Relaxed structures from a DFT study of SiMe3(NMe2) adsorbed on bare Cu2O(111)

They can include metastable forms and reference structures, such as a clean host or a free molecule. Learned potentials proposed many of the starting structures, and made any amorphous part.

A slab (5 C, 64 Cu, 15 H, 1 N, 32 O and 1 Si atoms), relaxed in r2SCAN+rVV10 with the first 48 atoms held:
118
Lattice="11.9648 0 0 -5.9824 10.3618 0 0 0 30" pbc="T T F"
O 3.5 1.739 5
O 9.482 1.739 5
O 0.509 6.92 5
O 6.491 6.92 5
Cu -1.04 2.603 5.627
Cu 4.942 2.603 5.627
Cu -4.031 7.784 5.627
Cu 1.951 7.784 5.627
Cu 3.378 0.077 5.687
Cu 9.361 0.077 5.687
Cu 2.124 2.662 5.716
Cu 8.107 2.662 5.716
Cu 0.387 5.258 5.687
Cu 6.369 5.258 5.687
Cu -0.867 7.843 5.716
Cu 5.116 7.843 5.716
O 0.505 3.472 6.111
O 6.487 3.472 6.111
O -2.486 8.653 6.111
O 3.496 8.653 6.111
Cu -2.011 4.684 6.224
Cu 3.971 4.684 6.224
Cu -5.002 9.865 6.224
Cu 0.98 9.865 6.224
O -0.15 0.395 7.472
O 5.833 0.395 7.472
O -3.141 5.576 7.472
O 2.841 5.576 7.472
Cu 0.05 3.676 7.914
Cu 6.032 3.676 7.914
Cu -2.941 8.857 7.914
Cu 3.041 8.857 7.914
Cu 1.334 1.229 8.211
Cu 4.325 1.218 8.158
Cu 7.316 1.229 8.211
Cu 10.307 1.218 8.158
Cu -1.658 6.41 8.211
Cu 1.334 6.399 8.158
Cu 4.325 6.41 8.211
Cu 7.316 6.399 8.158
Cu 2.772 3.872 8.253
Cu 8.754 3.872 8.253
Cu -0.219 9.053 8.253
Cu 5.763 9.053 8.253
O 2.842 2.11 8.836
O 8.824 2.11 8.836
O -0.149 7.291 8.836
O 5.833 7.291 8.836
O -0.302 3.585 9.739
O 5.774 3.912 9.747
O -3.252 9.138 9.73
O 2.837 8.932 9.76
Cu -1.696 4.681 10.29
Cu 4.18 4.678 10.311
Cu 1.337 9.897 10.273
Cu -1.717 9.991 10.348
Cu 5.822 2.188 10.425
Cu 1.174 4.475 10.43
Cu 7.289 4.798 10.355
Cu 2.729 7.188 10.387
Cu -3.18 7.409 10.404
Cu 8.728 1.843 10.65
Cu -0.265 1.899 10.55
Cu 4.307 9.736 10.577
Cu -4.736 9.884 10.589
Cu 2.904 2.132 10.668
Cu -0.206 7.02 10.655
Cu 5.945 7.289 10.663
O 5.827 0.431 10.968
O 2.623 5.451 11.027
O -3.146 5.654 10.973
O 11.701 0.241 11.43
Cu 8.955 4.455 12.431
Cu 0.1 9.6 12.415
O 8.576 1.475 12.462
O 3.019 2.203 12.508
O -0.279 6.688 12.48
O 6.074 7.262 12.502
Cu 3.669 5.466 12.608
Cu 3.129 0.371 12.736
Cu 1.276 2.765 12.735
Cu -4.336 8.231 12.734
Cu -0.46 4.887 12.813
Cu 4.343 7.827 12.841
Cu 2.608 10.011 12.817
Cu 10.124 2.391 12.886
Cu 7.301 2.73 12.896
Cu 4.551 3.14 12.909
Cu 1.276 7.56 12.948
Cu -1.585 7.923 12.851
Cu 6.068 5.478 12.959
Cu 11.609 0.12 13.303
O -0.334 3.202 13.444
O -2.865 9.051 13.399
O 6.067 3.811 13.631
O 2.769 8.353 13.557
H 6.445 8.286 14.898
H 8.585 1.206 14.99
H -4.046 10.148 15.049
H 1.314 1.439 15.264
N 5.807 10.282 15.254
H 4.747 8.441 15.398
H -0.723 3.039 15.522
H 2.664 9.874 15.505
C 1.204 0.4 15.575
C 5.758 8.823 15.557
C 8.858 0.54 15.812
Si 10.612 0.783 16.369
C -0.891 2.575 16.497
H 6.061 8.633 16.591
H 1.398 0.324 16.652
H 8.202 0.78 16.654
H -1.713 3.103 16.989
H 0.003 2.717 17.107
C 10.78 0.007 18.066
H 4.363 9.369 18.122
H 5.827 10.315 18.425
H 10.23 0.64 18.769

A slab (5 C, 64 Cu, 15 H, 1 N, 32 O and 1 Si atoms), relaxed in r2SCAN+rVV10 with the first 48 atoms held:
118
Lattice="11.9648 0 0 -5.9824 10.3618 0 0 0 30" pbc="T T F"
O 3.5 1.739 5
O 9.482 1.739 5
O 0.509 6.92 5
O 6.491 6.92 5
Cu -1.04 2.603 5.627
Cu 4.942 2.603 5.627
Cu -4.031 7.784 5.627
Cu 1.951 7.784 5.627
Cu 3.378 0.077 5.687
Cu 9.361 0.077 5.687
Cu 2.124 2.662 5.716
Cu 8.107 2.662 5.716
Cu 0.387 5.258 5.687
Cu 6.369 5.258 5.687
Cu -0.867 7.843 5.716
Cu 5.116 7.843 5.716
O 0.505 3.472 6.111
O 6.487 3.472 6.111
O -2.486 8.653 6.111
O 3.496 8.653 6.111
Cu -2.011 4.684 6.224
Cu 3.971 4.684 6.224
Cu -5.002 9.865 6.224
Cu 0.98 9.865 6.224
O -0.15 0.395 7.472
O 5.833 0.395 7.472
O -3.141 5.576 7.472
O 2.841 5.576 7.472
Cu 0.05 3.676 7.914
Cu 6.032 3.676 7.914
Cu -2.941 8.857 7.914
Cu 3.041 8.857 7.914
Cu 1.334 1.229 8.211
Cu 4.325 1.218 8.158
Cu 7.316 1.229 8.211
Cu 10.307 1.218 8.158
Cu -1.658 6.41 8.211
Cu 1.334 6.399 8.158
Cu 4.325 6.41 8.211
Cu 7.316 6.399 8.158
Cu 2.772 3.872 8.253
Cu 8.754 3.872 8.253
Cu -0.219 9.053 8.253
Cu 5.763 9.053 8.253
O 2.842 2.11 8.836
O 8.824 2.11 8.836
O -0.149 7.291 8.836
O 5.833 7.291 8.836
O 5.736 3.902 9.744
O -3.333 8.961 9.737
O 2.758 9.121 9.732
O -0.171 3.587 9.759
Cu -1.803 9.899 10.246
Cu 1.252 4.661 10.293
Cu 7.334 4.681 10.296
Cu 5.712 2.182 10.428
Cu -1.626 4.5 10.443
Cu 4.235 4.794 10.361
Cu -3.187 7.219 10.37
Cu 2.735 7.392 10.401
Cu 1.25 9.994 10.364
Cu -0.199 1.9 10.565
Cu -4.796 9.752 10.586
Cu 4.253 9.87 10.558
Cu 2.839 1.848 10.656
Cu 8.706 2.132 10.661
Cu -0.201 7.011 10.654
Cu 5.631 7.266 10.659
O 5.672 0.427 10.974
O -3.079 5.48 11.007
O 2.701 5.641 10.971
O 11.717 0.237 11.428
Cu 2.602 4.461 12.443
Cu -0.566 9.558 12.383
O 2.954 1.471 12.472
O 8.579 2.205 12.495
O -0.19 6.664 12.48
O 5.443 7.23 12.498
Cu 7.862 5.452 12.6
Cu 8.502 0.372 12.738
Cu 3.905 8.218 12.745
Cu 10.334 2.749 12.763
Cu 7.172 7.811 12.818
Cu 1.128 7.9 12.817
Cu -3.027 10.017 12.819
Cu 1.432 2.416 12.901
Cu 4.246 2.714 12.9
Cu 7.026 3.117 12.888
Cu 0.038 4.881 12.865
Cu -1.742 7.543 12.944
Cu 5.464 5.445 12.955
Cu 11.419 0.128 13.29
O 2.407 9.035 13.348
O -0.046 3.212 13.537
O -3.228 8.365 13.538
O 5.508 3.774 13.619
H 1.71 0.335 14.936
H 8.963 2.178 14.961
H 6.766 8.534 15.089
H 5.01 8.279 15.229
N 5.625 10.317 15.254
H 0.761 1.756 15.436
H 2.596 9.357 15.426
H -1.493 2.915 15.519
C 0.901 0.685 15.586
C 5.851 8.879 15.578
C 9.659 2.241 15.8
Si 10.266 0.575 16.346
C 2.928 9.675 16.418
H 1.198 0.492 16.622
H 9.119 2.692 16.639
H 5.974 8.737 16.658
H 2.073 10.126 16.931
H 3.223 8.792 16.989
C 10.995 0.779 18.06
H -0.294 1.633 18.132
H 5.539 10.258 18.428
H 10.164 0.965 18.747

A slab (5 C, 64 Cu, 15 H, 1 N, 32 O and 1 Si atoms), relaxed in r2SCAN+rVV10 with the first 48 atoms held:
118
Lattice="11.9648 0 0 -5.9824 10.3618 0 0 0 30" pbc="T T F"
O 3.5 1.739 5
O 9.482 1.739 5
O 0.509 6.92 5
O 6.491 6.92 5
Cu -1.04 2.603 5.627
Cu 4.942 2.603 5.627
Cu -4.031 7.784 5.627
Cu 1.951 7.784 5.627
Cu 3.378 0.077 5.687
Cu 9.361 0.077 5.687
Cu 2.124 2.662 5.716
Cu 8.107 2.662 5.716
Cu 0.387 5.258 5.687
Cu 6.369 5.258 5.687
Cu -0.867 7.843 5.716
Cu 5.116 7.843 5.716
O 0.505 3.472 6.111
O 6.487 3.472 6.111
O -2.486 8.653 6.111
O 3.496 8.653 6.111
Cu -2.011 4.684 6.224
Cu 3.971 4.684 6.224
Cu -5.002 9.865 6.224
Cu 0.98 9.865 6.224
O -0.15 0.395 7.472
O 5.833 0.395 7.472
O -3.141 5.576 7.472
O 2.841 5.576 7.472
Cu 0.05 3.676 7.914
Cu 6.032 3.676 7.914
Cu -2.941 8.857 7.914
Cu 3.041 8.857 7.914
Cu 1.334 1.229 8.211
Cu 4.325 1.218 8.158
Cu 7.316 1.229 8.211
Cu 10.307 1.218 8.158
Cu -1.658 6.41 8.211
Cu 1.334 6.399 8.158
Cu 4.325 6.41 8.211
Cu 7.316 6.399 8.158
Cu 2.772 3.872 8.253
Cu 8.754 3.872 8.253
Cu -0.219 9.053 8.253
Cu 5.763 9.053 8.253
O 2.842 2.11 8.836
O 8.824 2.11 8.836
O -0.149 7.291 8.836
O 5.833 7.291 8.836
O 5.737 3.903 9.744
O -3.333 8.96 9.737
O 2.76 9.12 9.732
O -0.171 3.584 9.759
Cu -1.804 9.899 10.246
Cu 1.252 4.659 10.292
Cu 7.336 4.681 10.296
Cu 5.712 2.183 10.427
Cu -1.626 4.499 10.443
Cu 4.235 4.793 10.361
Cu -3.187 7.219 10.369
Cu 2.737 7.39 10.401
Cu 1.251 9.994 10.362
Cu -0.199 1.898 10.569
Cu -4.795 9.751 10.585
Cu 4.254 9.869 10.562
Cu 2.838 1.849 10.656
Cu 8.707 2.131 10.661
Cu -0.196 7.007 10.653
Cu 5.631 7.263 10.659
O 5.672 0.427 10.972
O -3.078 5.48 11.008
O 2.701 5.639 10.972
O 11.719 0.234 11.432
Cu 2.6 4.458 12.442
Cu -0.558 9.554 12.378
O 2.953 1.47 12.471
O 8.576 2.204 12.496
O -0.18 6.657 12.479
O 5.448 7.223 12.499
Cu 7.864 5.443 12.602
Cu 8.495 0.371 12.733
Cu 3.913 8.214 12.746
Cu 10.33 2.75 12.764
Cu 7.179 7.807 12.808
Cu 1.136 7.895 12.815
Cu -3.024 10.015 12.814
Cu 1.428 2.412 12.901
Cu 4.244 2.711 12.903
Cu 7.024 3.113 12.894
Cu 0.04 4.874 12.868
Cu -1.732 7.538 12.939
Cu 5.467 5.439 12.958
Cu 11.481 0.111 13.299
O 2.413 9.034 13.341
O -0.05 3.205 13.54
O -3.219 8.36 13.528
O 5.506 3.77 13.625
H 1.773 0.412 14.945
H 8.97 2.066 14.962
H 6.923 8.575 15.105
H 5.178 8.245 15.226
N 5.705 10.307 15.26
H 0.767 1.79 15.449
H 2.695 9.258 15.414
H -1.511 2.853 15.52
C 0.95 0.725 15.596
C 5.989 8.879 15.583
C 9.661 2.156 15.803
Si 10.321 0.51 16.35
C 3.029 9.563 16.409
H 1.254 0.54 16.631
H 9.106 2.593 16.638
H 6.106 8.74 16.666
H 2.164 9.975 16.939
H 3.358 8.679 16.959
C 11.035 0.726 18.07
H -0.283 1.601 18.153
H 5.605 10.22 18.433
H 10.195 0.878 18.754

A slab (5 C, 64 Cu, 15 H, 1 N, 32 O and 1 Si atoms), relaxed in r2SCAN+rVV10 with the first 48 atoms held:
118
Lattice="11.9648 0 0 -5.9824 10.3618 0 0 0 30" pbc="T T F"
O 3.5 1.739 5
O 9.482 1.739 5
O 0.509 6.92 5
O 6.491 6.92 5
Cu -1.04 2.603 5.627
Cu 4.942 2.603 5.627
Cu -4.031 7.784 5.627
Cu 1.951 7.784 5.627
Cu 3.378 0.077 5.687
Cu 9.361 0.077 5.687
Cu 2.124 2.662 5.716
Cu 8.107 2.662 5.716
Cu 0.387 5.258 5.687
Cu 6.369 5.258 5.687
Cu -0.867 7.843 5.716
Cu 5.116 7.843 5.716
O 0.505 3.472 6.111
O 6.487 3.472 6.111
O -2.486 8.653 6.111
O 3.496 8.653 6.111
Cu -2.011 4.684 6.224
Cu 3.971 4.684 6.224
Cu -5.002 9.865 6.224
Cu 0.98 9.865 6.224
O -0.15 0.395 7.472
O 5.833 0.395 7.472
O -3.141 5.576 7.472
O 2.841 5.576 7.472
Cu 0.05 3.676 7.914
Cu 6.032 3.676 7.914
Cu -2.941 8.857 7.914
Cu 3.041 8.857 7.914
Cu 1.334 1.229 8.211
Cu 4.325 1.218 8.158
Cu 7.316 1.229 8.211
Cu 10.307 1.218 8.158
Cu -1.658 6.41 8.211
Cu 1.334 6.399 8.158
Cu 4.325 6.41 8.211
Cu 7.316 6.399 8.158
Cu 2.772 3.872 8.253
Cu 8.754 3.872 8.253
Cu -0.219 9.053 8.253
Cu 5.763 9.053 8.253
O 2.842 2.11 8.836
O 8.824 2.11 8.836
O -0.149 7.291 8.836
O 5.833 7.291 8.836
O -0.314 3.589 9.737
O 5.754 3.906 9.745
O -3.243 9.118 9.729
O 2.863 8.952 9.767
Cu -1.711 4.678 10.293
Cu 4.164 4.68 10.314
Cu 1.345 9.899 10.269
Cu -1.718 9.983 10.346
Cu 5.805 2.183 10.422
Cu 1.16 4.484 10.421
Cu 7.269 4.789 10.351
Cu 2.736 7.204 10.384
Cu -3.187 7.392 10.408
Cu -0.256 1.904 10.546
Cu 4.337 9.745 10.603
Cu -4.717 9.883 10.577
Cu 8.719 1.839 10.654
Cu 2.876 2.124 10.664
Cu -0.215 7.016 10.655
Cu 5.924 7.284 10.664
O 5.824 0.424 10.96
O 2.605 5.463 11.016
O -3.167 5.639 10.977
O 11.746 0.256 11.437
Cu 8.918 4.431 12.425
Cu 0.056 9.557 12.381
O 8.54 1.46 12.47
O 2.955 2.169 12.5
O -0.289 6.659 12.477
O 6.038 7.243 12.504
Cu 3.622 5.443 12.616
Cu 3.02 0.321 12.724
Cu -4.362 8.209 12.727
Cu 1.212 2.719 12.767
Cu -0.492 4.865 12.823
Cu 4.308 7.807 12.836
Cu 2.536 10.008 12.822
Cu 10.077 2.377 12.902
Cu 7.258 2.71 12.894
Cu 4.492 3.11 12.887
Cu 6.025 5.454 12.946
Cu 1.26 7.542 12.949
Cu -1.605 7.883 12.855
Cu 0.083 0.187 13.3
O -2.882 9.005 13.412
O -0.394 3.188 13.475
O 6.007 3.784 13.611
O 2.744 8.358 13.552
H 5.725 8.212 14.89
H 2.864 1.826 14.965
H 3.914 9.747 15.089
H 10.185 1.123 15.344
H -4.595 8.698 15.349
N 5.963 10.292 15.261
H 3.135 0.139 15.424
C 6.309 8.868 15.54
C 10.509 0.118 15.619
H -0.056 3.095 15.554
C 2.746 1.099 15.771
Si 0.992 0.993 16.367
C 0.193 2.659 16.524
H 3.368 1.433 16.608
H 6.075 8.611 16.578
H 4.372 10.337 16.696
H 0.899 3.327 17.028
H -0.712 2.62 17.134
C 1.009 0.184 18.057
H -4.353 9.649 18.092
H 6 10.289 18.435
H 1.44 0.905 18.757

A slab (5 C, 64 Cu, 15 H, 1 N, 32 O and 1 Si atoms), relaxed in r2SCAN+rVV10 with the first 48 atoms held:
118
Lattice="11.9648 0 0 -5.9824 10.3618 0 0 0 30" pbc="T T F"
O 3.5 1.739 5
O 9.482 1.739 5
O 0.509 6.92 5
O 6.491 6.92 5
Cu -1.04 2.603 5.627
Cu 4.942 2.603 5.627
Cu -4.031 7.784 5.627
Cu 1.951 7.784 5.627
Cu 3.378 0.077 5.687
Cu 9.361 0.077 5.687
Cu 2.124 2.662 5.716
Cu 8.107 2.662 5.716
Cu 0.387 5.258 5.687
Cu 6.369 5.258 5.687
Cu -0.867 7.843 5.716
Cu 5.116 7.843 5.716
O 0.505 3.472 6.111
O 6.487 3.472 6.111
O -2.486 8.653 6.111
O 3.496 8.653 6.111
Cu -2.011 4.684 6.224
Cu 3.971 4.684 6.224
Cu -5.002 9.865 6.224
Cu 0.98 9.865 6.224
O -0.15 0.395 7.472
O 5.833 0.395 7.472
O -3.141 5.576 7.472
O 2.841 5.576 7.472
Cu 0.05 3.676 7.914
Cu 6.032 3.676 7.914
Cu -2.941 8.857 7.914
Cu 3.041 8.857 7.914
Cu 1.334 1.229 8.211
Cu 4.325 1.218 8.158
Cu 7.316 1.229 8.211
Cu 10.307 1.218 8.158
Cu -1.658 6.41 8.211
Cu 1.334 6.399 8.158
Cu 4.325 6.41 8.211
Cu 7.316 6.399 8.158
Cu 2.772 3.872 8.253
Cu 8.754 3.872 8.253
Cu -0.219 9.053 8.253
Cu 5.763 9.053 8.253
O 2.842 2.11 8.836
O 8.824 2.11 8.836
O -0.149 7.291 8.836
O 5.833 7.291 8.836
O 5.803 3.92 9.742
O 2.681 8.868 9.735
O -3.21 9.085 9.742
O -0.228 3.73 9.75
Cu -1.692 4.734 10.29
Cu -4.79 9.858 10.338
Cu 1.261 9.91 10.309
Cu -0.291 1.994 10.402
Cu 5.826 2.203 10.438
Cu 7.3 4.806 10.383
Cu 2.718 7.154 10.444
Cu -3.158 7.372 10.445
Cu 4.173 9.705 10.437
Cu -1.705 9.973 10.368
Cu 1.272 4.552 10.47
Cu 4.272 4.688 10.452
Cu 8.765 1.842 10.665
Cu 2.945 2.102 10.664
Cu -0.218 7.005 10.657
Cu 5.89 7.32 10.667
O 5.785 0.465 11.037
O 11.612 0.268 11.073
O -3.151 5.637 11.054
O 2.736 5.445 11.164
Cu 9.104 4.388 12.447
O 8.696 1.489 12.495
O 3.102 2.084 12.499
O -0.335 6.621 12.478
O 5.969 7.373 12.509
Cu 0.01 9.602 12.461
Cu 0.689 0.289 12.656
Cu 4.638 3.072 12.774
Cu 6.004 5.55 12.82
Cu 4.23 7.881 12.846
Cu 3.099 0.277 12.9
Cu 7.391 2.736 12.871
Cu -0.384 4.812 12.86
Cu 1.178 7.565 12.948
Cu -1.641 7.862 12.88
Cu -4.439 8.295 12.879
Cu 2.542 10.053 12.886
Cu 10.263 2.351 12.966
Cu 1.398 2.622 12.961
Cu 3.368 5.383 12.953
O 6.119 3.863 13.462
O -0.213 3.158 13.583
O 2.649 8.382 13.571
O -2.898 8.957 13.556
H 2.129 5.183 14.334
H 3.898 4.82 14.811
H 3.805 1.038 15.124
C 2.913 5.216 15.129
H 1.46 0.613 15.315
H 3.023 6.246 15.471
H 4.476 2.61 15.57
C 3.727 1.862 15.847
N 2.386 2.426 15.822
H -0.164 4.193 15.782
H 0.375 1.84 15.98
C 1.373 1.413 16.068
Si 2.208 4.041 16.436
C 0.41 4.44 16.679
H 3.996 1.454 16.833
H 0.289 5.507 16.881
H 1.477 0.937 17.055
H -0.019 3.893 17.521
H 4.254 4.138 17.853
C 3.186 4.309 18.006
H 3.065 5.331 18.372
H 2.85 3.631 18.796

A slab (64 Cu and 32 O atoms), relaxed in r2SCAN+rVV10 with the first 48 atoms held:
96
Lattice="11.9648 0 0 -5.9824 10.3618 0 0 0 26" pbc="T T F"
O 3.5 1.739 5
O 9.482 1.739 5
O 0.509 6.92 5
O 6.491 6.92 5
Cu -1.04 2.603 5.627
Cu 4.942 2.603 5.627
Cu -4.031 7.784 5.627
Cu 1.951 7.784 5.627
Cu 3.378 0.077 5.687
Cu 9.361 0.077 5.687
Cu 2.124 2.662 5.716
Cu 8.107 2.662 5.716
Cu 0.387 5.258 5.687
Cu 6.369 5.258 5.687
Cu -0.867 7.843 5.716
Cu 5.116 7.843 5.716
O 0.505 3.472 6.111
O 6.487 3.472 6.111
O -2.486 8.653 6.111
O 3.496 8.653 6.111
Cu -2.011 4.684 6.224
Cu 3.971 4.684 6.224
Cu -5.002 9.865 6.224
Cu 0.98 9.865 6.224
O -0.15 0.395 7.472
O 5.833 0.395 7.472
O -3.141 5.576 7.472
O 2.841 5.576 7.472
Cu 0.05 3.676 7.914
Cu 6.032 3.676 7.914
Cu -2.941 8.857 7.914
Cu 3.041 8.857 7.914
Cu 1.334 1.229 8.211
Cu 4.325 1.218 8.158
Cu 7.316 1.229 8.211
Cu 10.307 1.218 8.158
Cu -1.658 6.41 8.211
Cu 1.334 6.399 8.158
Cu 4.325 6.41 8.211
Cu 7.316 6.399 8.158
Cu 2.772 3.872 8.253
Cu 8.754 3.872 8.253
Cu -0.219 9.053 8.253
Cu 5.763 9.053 8.253
O 2.842 2.11 8.836
O 8.824 2.11 8.836
O -0.149 7.291 8.836
O 5.833 7.291 8.836
O -0.242 3.737 9.739
O 5.718 3.793 9.738
O -3.213 8.965 9.746
O 2.728 8.963 9.728
Cu 4.262 9.882 10.249
Cu -1.714 4.709 10.31
Cu 4.2 4.711 10.291
Cu 7.234 4.674 10.338
Cu 1.239 9.918 10.279
Cu -0.225 2.017 10.448
Cu 5.774 2.075 10.443
Cu 1.252 4.589 10.434
Cu -3.213 7.235 10.433
Cu 2.736 7.235 10.404
Cu -4.692 9.847 10.432
Cu -1.728 9.867 10.418
Cu 8.784 1.754 10.667
Cu 2.845 1.977 10.668
Cu -0.259 7.031 10.666
Cu 5.838 7.025 10.673
O 11.73 0.289 11.109
O 5.755 0.358 11.122
O 2.707 5.52 11.099
O 8.73 5.496 11.064
Cu 8.852 4.023 12.264
Cu 5.37 9.245 12.33
O 8.79 1.071 12.433
Cu 0.125 9.335 12.379
O 2.891 1.852 12.512
O -0.381 6.612 12.483
O 5.916 6.565 12.493
Cu 3.44 4.678 12.644
Cu 2.836 0.026 12.763
Cu 1.255 2.645 12.808
Cu -0.491 4.801 12.827
Cu 7.312 7.736 12.8
Cu -1.788 7.758 12.799
Cu 7.409 2.182 12.945
Cu 10.22 2.155 12.882
Cu 2.79 9.632 12.896
Cu 4.498 2.559 13.016
Cu 5.944 4.786 12.978
Cu 4.287 7.245 13.012
Cu 1.232 7.329 12.99
O -3.228 8.691 13.347
O -0.356 3.126 13.467
O 2.773 7.977 13.646
O 6.069 3.127 13.679
